Relaxed structures: Fm-3m Ag(111) on Cc Cu2GeS3(010)

11 cells of Ag(111) on 2 of Cu2GeS3(010), with [21-3] along [101]; the film is strained by +1.8% and −3.9% in the plane and +1.0% along its normal. The learned potential PET-MAD placed the film on the substrate, for up to three pairs of terminations. DFT then relaxed up to 6 Å on each side of the interface, with the rest of the substrate held and the rest of the film rigid, and the same atoms of each slab alone.

The strained slab of Fm-3m Ag(111) alone (Ag55), relaxed in r2SCAN+rVV10:
55
Lattice="-4.3048 6.0674 0 -8.4963 -6.0674 0 0 0 23.04" pbc="T T F"
Ag -8.82 -5.282 6.769
Ag -6.113 -4.178 6.77
Ag -8.451 -2.523 6.769
Ag -5.742 -1.421 6.768
Ag -10.788 -0.869 6.768
Ag -3.033 -0.317 6.768
Ag -8.079 0.233 6.769
Ag -5.372 1.337 6.77
Ag -2.663 2.441 6.768
Ag -7.71 2.992 6.768
Ag -5.002 4.095 6.768
Ag -7.745 -4.026 9.154
Ag -5.036 -2.922 9.153
Ag -10.084 -2.372 9.153
Ag -7.376 -1.267 9.155
Ag -4.666 -0.164 9.153
Ag -9.712 0.388 9.153
Ag -1.957 0.937 9.153
Ag -7.004 1.491 9.154
Ag -4.295 2.593 9.154
Ag -6.633 4.248 9.153
Ag -3.924 5.351 9.154
Ag -9.377 -3.875 11.52
Ag -6.668 -2.772 11.52
Ag -3.96 -1.669 11.52
Ag -9.006 -1.118 11.52
Ag -1.251 -0.566 11.52
Ag -6.298 -0.014 11.52
Ag -11.344 0.537 11.52
Ag -3.589 1.089 11.52
Ag -8.635 1.64 11.52
Ag -5.927 2.744 11.52
Ag -3.218 3.847 11.52
Ag -8.673 -5.38 13.883
Ag -8.302 -2.622 13.883
Ag -5.594 -1.519 13.883
Ag -10.64 -0.968 13.883
Ag -2.885 -0.416 13.883
Ag -7.932 0.135 13.883
Ag -5.223 1.239 13.883
Ag -10.269 1.79 13.883
Ag -2.515 2.342 13.883
Ag -7.561 2.893 13.883
Ag -4.852 3.997 13.883
Ag -7.598 -4.121 16.272
Ag -4.89 -3.018 16.272
Ag -9.936 -2.466 16.272
Ag -7.228 -1.363 16.272
Ag -4.519 -0.26 16.272
Ag -9.565 0.292 16.272
Ag -1.811 0.843 16.272
Ag -6.857 1.395 16.272
Ag -4.148 2.498 16.272
Ag -6.486 4.153 16.272
Ag -3.777 5.256 16.272
